Relaxed structures from a DFT study of an SnS-type monolayer of SnSe; at -4% biaxial strain

They can include metastable forms, forms that only their symmetry keeps from distorting, and reference structures, such as a clean host or a free molecule. Many lattices were held, and may come from another functional.

A free-standing sheet (2 Se and 2 Sn atoms), relaxed in r2SCAN+rVV10:
4
Lattice="4.3021 0 0 0 4.0087 0 0 0 17" pbc="T T F"
Sn 2.472 2.004 6.877
Se 0.069 0 7.39
Se 2.22 2.005 9.568
Sn 0.322 0 10.082

A free-standing sheet (2 Se and 2 Sn atoms), relaxed in r2SCAN+rVV10:
4
Lattice="4.3021 0 0 0 4.0087 0 0 0 17" pbc="T T F"
Sn 2.291 2.004 6.935
Se 0.188 0 7.378
Se 2.353 2.004 9.622
Sn 0.251 0 10.065

A free-standing sheet (2 Se and 2 Sn atoms), relaxed in r2SCAN+rVV10:
4
Lattice="4.3021 0 0 0 4.0087 0 0 0 17" pbc="T T F"
Sn 2.346 2.004 6.938
Se 0.195 0 7.374
Se 2.346 2.005 9.626
Sn 0.195 4.008 10.062

A free-standing sheet (2 Se and 2 Sn atoms), relaxed in r2SCAN+rVV10 while held at one point of the path of reversal:
4
Lattice="4.3021 0 0 0 4.0087 0 0 0 17" pbc="T T F"
Sn 2.4 1.997 6.916
Se 0.202 0.004 7.355
Se 2.339 2.01 9.603
Sn 0.142 4.007 10.043

A free-standing sheet (2 Se and 2 Sn atoms), relaxed in r2SCAN:
4
Lattice="4.4242 0 0 0 3.9917 0 0 0 17" pbc="T T F"
Sn 2.574 1.996 6.918
Se 0.039 0.001 7.352
Se 2.251 1.996 9.606
Sn 0.363 3.991 10.041

A free-standing sheet (2 Se and 2 Sn atoms), relaxed in r2SCAN:
4
Lattice="4.4242 0 0 0 3.9917 0 0 0 17" pbc="T T F"
Sn 2.178 1.996 6.959
Se 0.183 0 7.354
Se 2.43 1.996 9.646
Sn 0.436 0 10.041

A free-standing sheet (2 Se and 2 Sn atoms), relaxed in r2SCAN:
4
Lattice="4.4242 0 0 0 3.9917 0 0 0 17" pbc="T T F"
Sn 2.413 1.996 7.027
Se 0.201 0 7.289
Se 2.413 1.996 9.711
Sn 0.201 0 9.973

A free-standing sheet (2 Se and 2 Sn atoms), relaxed in r2SCAN while held at one point of the path of reversal:
4
Lattice="4.4242 0 0 0 3.9917 0 0 0 17" pbc="T T F"
Sn 2.173 1.999 6.934
Se 0.183 0 7.337
Se 2.431 1.995 9.621
Sn 0.44 3.99 10.024

A free-standing sheet (2 Se and 2 Sn atoms), relaxed in PBEsol:
4
Lattice="4.0669 0 0 0 4.0677 0 0 0 17" pbc="T T F"
Sn 2.218 2.034 6.856
Se 0.184 0 7.442
Se 2.218 2.034 9.558
Sn 0.185 0 10.144

A free-standing sheet (2 Se and 2 Sn atoms), relaxed in LDA:
4
Lattice="4.0295 0 0 0 4.0302 0 0 0 17" pbc="T T F"
Sn 2.198 2.015 6.848
Se 0.183 0 7.462
Se 2.197 2.015 9.538
Sn 0.182 0 10.152
